Relaxed structures from a DFT study of rutile TiO2 with 2 Al for Ti and 1 O vacancy in 8 formula units; lowest arrangement found, (110) film at 0% biaxial strain

They can include metastable forms, forms that only their symmetry keeps from distorting, and reference structures, such as a clean host or a free molecule. Many lattices were held, and may come from another functional. Learned potentials proposed many of the starting structures, and made any amorphous part.

A crystal, started in the rutile structure (Al2Ti6O15), loosely relaxed in PBEsol while clamped as a (110) film:
{"group": "Cm", "cell": {"a": 13.43, "b": 6.325, "c": 6.519, "beta": 118.59}, "sites": [["Al", "2a", 0.3641, 0.5, 0.372], ["Al", "2a", 0.3929, 0, 0.9236], ["O", "2a", 0.0038, 0.5, 0.2201], ["O", "2a", 0.2476, 0.5, 0.4507], ["O", "2a", 0.249, 0.5, 0.0592], ["O", "2a", 0.2523, 0, 0.9132], ["O", "2a", 0.4862, 0.5, 0.6944], ["O", "2a", 0.4907, 0.5, 0.3102], ["O", "2a", 0.4976, 0, 0.8154], ["O", "4b", 0.1239, 0.2982, 0.6305], ["O", "4b", 0.1266, 0.1899, 0.1342], ["O", "4b", 0.3663, 0.1955, 0.3752], ["O", "4b", 0.3743, 0.2965, 0.8792], ["Ti", "2a", 0.0985, 0, 0.6304], ["Ti", "2a", 0.1276, 0.5, 0.1145], ["Ti", "2a", 0.249, 0, 0.19], ["Ti", "2a", 0.2493, 0.5, 0.7373], ["Ti", "2a", 0.4936, 0, 0.4992], ["Ti", "2a", 0.4944, 0.5, 0.0236]]}

A crystal, started in the rutile structure (Al2Ti6O15), relaxed in PBEsol while clamped as a (110) film:
{"group": "Cm", "cell": {"a": 13.428, "b": 6.325, "c": 6.539, "beta": 118.58}, "sites": [["Al", "2a", 0.3663, 0.5, 0.3651], ["Al", "2a", 0.3945, 0, 0.9169], ["O", "2a", 0.0061, 0.5, 0.2117], ["O", "2a", 0.2509, 0.5, 0.0531], ["O", "2a", 0.2513, 0.5, 0.4487], ["O", "2a", 0.254, 0, 0.9036], ["O", "2a", 0.4878, 0.5, 0.6859], ["O", "2a", 0.4936, 0.5, 0.3027], ["O", "2a", 0.497, 0, 0.8053], ["O", "4b", 0.1249, 0.2992, 0.625], ["O", "4b", 0.1293, 0.1907, 0.1251], ["O", "4b", 0.3682, 0.1956, 0.3671], ["O", "4b", 0.3768, 0.2971, 0.8754], ["Ti", "2a", 0.0998, 0, 0.6209], ["Ti", "2a", 0.1304, 0.5, 0.1588], ["Ti", "2a", 0.2503, 0.5, 0.7677], ["Ti", "2a", 0.2514, 0, 0.1804], ["Ti", "2a", 0.4941, 0, 0.5221], ["Ti", "2a", 0.4965, 0.5, 0.0137]]}

A crystal, started in the rutile structure (Al2Ti6O15), relaxed in r2SCAN+rVV10 while clamped as a (110) film:
{"group": "Cm", "cell": {"a": 13.43, "b": 6.316, "c": 6.508, "beta": 118.38}, "sites": [["Al", "2a", 0.3663, 0.5, 0.3658], ["Al", "2a", 0.3943, 0, 0.9161], ["O", "2a", 0.005, 0.5, 0.2104], ["O", "2a", 0.2512, 0.5, 0.0542], ["O", "2a", 0.2515, 0.5, 0.449], ["O", "2a", 0.2545, 0, 0.9049], ["O", "2a", 0.4883, 0.5, 0.6858], ["O", "2a", 0.4922, 0.5, 0.3017], ["O", "2a", 0.4975, 0, 0.8064], ["O", "4b", 0.1251, 0.2989, 0.6241], ["O", "4b", 0.1292, 0.1905, 0.1266], ["O", "4b", 0.3681, 0.1962, 0.3689], ["O", "4b", 0.3766, 0.2961, 0.8744], ["Ti", "2a", 0.1004, 0, 0.62], ["Ti", "2a", 0.1303, 0.5, 0.1575], ["Ti", "2a", 0.2508, 0.5, 0.7662], ["Ti", "2a", 0.2518, 0, 0.1826], ["Ti", "2a", 0.4942, 0, 0.5207], ["Ti", "2a", 0.4963, 0.5, 0.0129]]}

A crystal, started in the rutile structure (Al2Ti6O15), relaxed in LDA while clamped as a (110) film:
{"group": "Cm", "cell": {"a": 13.325, "b": 6.275, "c": 6.464, "beta": 118.51}, "sites": [["Al", "2a", 0.3662, 0.5, 0.3658], ["Al", "2a", 0.3944, 0, 0.9162], ["O", "2a", 0.0059, 0.5, 0.2129], ["O", "2a", 0.2505, 0.5, 0.0531], ["O", "2a", 0.2511, 0.5, 0.4499], ["O", "2a", 0.2539, 0, 0.9037], ["O", "2a", 0.4875, 0.5, 0.6872], ["O", "2a", 0.4929, 0.5, 0.3024], ["O", "2a", 0.4986, 0, 0.8076], ["O", "4b", 0.1249, 0.2988, 0.6246], ["O", "4b", 0.1292, 0.1907, 0.126], ["O", "4b", 0.3682, 0.1961, 0.3683], ["O", "4b", 0.3766, 0.2964, 0.8748], ["Ti", "2a", 0.1, 0, 0.6214], ["Ti", "2a", 0.1301, 0.5, 0.1549], ["Ti", "2a", 0.2507, 0.5, 0.7645], ["Ti", "2a", 0.2516, 0, 0.182], ["Ti", "2a", 0.4947, 0, 0.5197], ["Ti", "2a", 0.4968, 0.5, 0.0133]]}
